Relaxed surfaces of AlFe8 (R-3)

Miller indices refer to the conventional cell with roughly a = 7.0 Å, c = 7.5 Å. A slab's termination, or an adsorbate's site, needn't be the most stable one. Unless it was free, the lattice is the bulk crystal's, which may come from another functional.

A (10-10) slab with H added as an adsorbate (5 Al, 40 Fe and 1 H atoms, net moment 96.9 μB), relaxed in RPBE with the first 27 atoms held:
46
Lattice="7.0818 0 0 0 7.4852 0 0 0 22.4229" pbc="T T F"
Fe 2.328 0.893 5.836
Al 0.01 5.001 5.814
Fe 4.788 6.592 5.834
Fe 0.015 0.057 5.891
Fe 4.719 1.608 5.934
Fe 7.055 2.457 5.897
Fe 2.304 3.383 5.894
Fe 4.678 4.085 5.891
Fe 2.421 5.888 5.942
Fe 5.943 0.854 7.935
Fe 1.227 1.638 7.888
Fe 3.538 2.521 7.897
Fe 5.899 3.352 7.864
Fe 3.54 4.962 7.909
Fe 5.862 5.847 7.93
Fe 1.14 6.633 7.892
Al 3.547 7.482 7.928
Fe 1.18 4.137 7.957
Fe 4.672 1.635 9.942
Fe 4.765 4.133 9.93
Fe 2.356 5.851 9.91
Fe 2.317 0.858 9.993
Al 0 2.495 9.961
Fe 2.409 3.355 9.981
Fe 0.004 5.023 9.958
Fe 4.726 6.624 10.013
Fe 7.078 7.452 9.965
Fe 3.549 0.031 12.011
Fe 5.901 0.857 11.969
Fe 3.541 2.467 12.025
Fe 5.846 3.359 12.043
Fe 1.135 4.13 11.984
Al 3.535 4.991 11.988
Fe 5.947 5.85 12.028
Fe 1.227 6.623 12.002
Fe 1.181 1.634 12.059
Fe 2.398 0.904 14.032
Fe 4.773 1.613 14.026
Fe 0.013 2.532 14.029
Fe 2.344 3.358 13.985
Fe 7.072 4.93 14.031
Fe 4.662 6.59 13.993
Fe 4.739 4.123 14.115
Fe 2.315 5.879 14.106
Al 7.072 7.469 14.105
H 3.818 5.401 15.034

A (10-10) slab with H added as an adsorbate (5 Al, 40 Fe and 1 H atoms, net moment 96.7 μB), relaxed in RPBE with the first 27 atoms held:
46
Lattice="7.0818 0 0 0 7.4852 0 0 0 22.4229" pbc="T T F"
Fe 2.328 0.893 5.836
Al 0.01 5.001 5.814
Fe 4.788 6.592 5.834
Fe 0.015 0.057 5.891
Fe 4.719 1.608 5.934
Fe 7.055 2.457 5.897
Fe 2.304 3.383 5.894
Fe 4.678 4.085 5.891
Fe 2.421 5.888 5.942
Fe 5.943 0.854 7.935
Fe 1.227 1.638 7.888
Fe 3.538 2.521 7.897
Fe 5.899 3.352 7.864
Fe 3.54 4.962 7.909
Fe 5.862 5.847 7.93
Fe 1.14 6.633 7.892
Al 3.547 7.482 7.928
Fe 1.18 4.137 7.957
Fe 4.672 1.635 9.942
Fe 4.765 4.133 9.93
Fe 2.356 5.851 9.91
Fe 2.317 0.858 9.993
Al 0 2.495 9.961
Fe 2.409 3.355 9.981
Fe 0.004 5.023 9.958
Fe 4.726 6.624 10.013
Fe 7.078 7.452 9.965
Fe 3.545 0.034 12.01
Fe 5.903 0.856 11.966
Fe 3.542 2.475 12.032
Fe 5.852 3.351 12.033
Fe 1.136 4.137 11.979
Al 3.535 4.997 11.995
Fe 5.952 5.841 12.039
Fe 1.226 6.627 11.994
Fe 1.181 1.635 12.056
Fe 2.407 0.899 14.033
Fe 4.778 1.612 14.034
Fe 0.021 2.536 14.024
Fe 2.361 3.364 13.99
Fe 4.671 6.588 13.975
Fe 4.737 4.102 14.078
Fe 7.05 4.936 14.06
Fe 2.309 5.9 14.09
Al 7.072 7.477 14.109
H 0.914 3.747 15.014

A (10-10) slab (5 Al and 40 Fe atoms, net moment 97.2 μB), relaxed in RPBE with the first 27 atoms held:
45
Lattice="7.0818 0 0 0 7.4852 0 0 0 22.4229" pbc="T T F"
Fe 2.328 0.893 5.836
Al 0.01 5.001 5.814
Fe 4.788 6.592 5.834
Fe 0.015 0.057 5.891
Fe 4.719 1.608 5.934
Fe 7.055 2.457 5.897
Fe 2.304 3.383 5.894
Fe 4.678 4.085 5.891
Fe 2.421 5.888 5.942
Fe 5.943 0.854 7.935
Fe 1.227 1.638 7.888
Fe 3.538 2.521 7.897
Fe 5.899 3.352 7.864
Fe 3.54 4.962 7.909
Fe 5.862 5.847 7.93
Fe 1.14 6.633 7.892
Al 3.547 7.482 7.928
Fe 1.18 4.137 7.957
Fe 4.672 1.635 9.942
Fe 4.765 4.133 9.93
Fe 2.356 5.851 9.91
Fe 2.317 0.858 9.993
Al 0 2.495 9.961
Fe 2.409 3.355 9.981
Fe 0.004 5.023 9.958
Fe 4.726 6.624 10.013
Fe 7.078 7.452 9.965
Fe 3.543 0.03 12.013
Fe 5.903 0.854 11.967
Fe 3.544 2.468 12.026
Fe 5.855 3.352 12.036
Fe 1.137 4.137 11.987
Al 3.535 4.993 11.996
Fe 5.943 5.842 12.031
Fe 1.221 6.63 11.993
Fe 1.184 1.639 12.058
Fe 2.404 0.907 14.032
Fe 4.778 1.608 14.032
Fe 0.029 2.533 14.027
Fe 2.362 3.383 13.987
Fe 7.066 4.933 14.034
Fe 4.661 6.589 13.979
Fe 4.752 4.098 14.088
Fe 2.293 5.885 14.091
Al 7.072 7.476 14.113
